Relaxed crystal structures

Na3VCl6 (P21/c), relaxed in PBE:
{"group": "P2_1/n", "cell": {"a": 6.728, "b": 7.076, "c": 9.872, "beta": 90.03}, "sites": [["V", "2a", 0, 0, 0], ["Na", "2d", 0, 0, 0.5], ["Na", "4e", 0.5298, 0.9197, 0.2444], ["Cl", "4e", 0.1297, 0.047, 0.225], ["Cl", "4e", 0.7097, 0.1765, 0.0612], ["Cl", "4e", 0.1626, 0.2851, 0.9283]]}

Rb2VCl6 (I4/mmm), relaxed in PBE:
{"group": "I4/mmm", "cell": {"a": 7.397, "c": 9.7}, "sites": [["Rb", "4d", 0, 0.5, 0.25], ["V", "2a", 0, 0, 0], ["Cl", "4e", 0, 0, 0.2357], ["Cl", "8h", 0.2248, 0.2248, 0]]}

NbVCl6 (Fdd2), relaxed in PBE:
{"group": "Fdd2", "cell": {"a": 7.443, "b": 10.373, "c": 21.009}, "sites": [["V", "8a", 0, 0, 0.0833], ["Nb", "8a", 0, 0, 0.9224], ["Cl", "16b", 0.2334, 0.0033, 0.004], ["Cl", "16b", 0.012, 0.2365, 0.091], ["Cl", "16b", 0.2336, 0.012, 0.166]]}

RhVCl6 (Fdd2), relaxed in PBE:
{"group": "Fdd2", "cell": {"a": 7.374, "b": 10.084, "c": 21.153}, "sites": [["V", "8a", 0, 0, 0.0833], ["Rh", "8a", 0, 0, 0.9161], ["Cl", "16b", 0.2144, -0.0074, 0.9992], ["Cl", "16b", 0.013, 0.2354, 0.0911], ["Cl", "16b", 0.2415, 0.0154, 0.1596]]}

TiVCl6 (Pnn2), relaxed in PBE:
{"group": "Pnn2", "cell": {"a": 6.222, "b": 6.037, "c": 10.456}, "sites": [["V", "2a", 0, 0, 0], ["Ti", "2b", 0, 0.5, 0.6785], ["Cl", "4c", 0.3259, 0.216, 0.015], ["Cl", "4c", 0.8199, 0.2178, 0.1626], ["Cl", "4c", 0.8657, 0.2506, 0.8358]]}

VBrCl2 (C2/m), relaxed in PBE:
{"group": "C2/m", "cell": {"a": 6.253, "b": 11.249, "c": 7.076, "beta": 106.12}, "sites": [["V", "4g", 0, 0.1691, 0], ["Br", "4i", 0.1984, 0, 0.2155], ["Cl", "8j", 0.2526, 0.3084, 0.2]]}
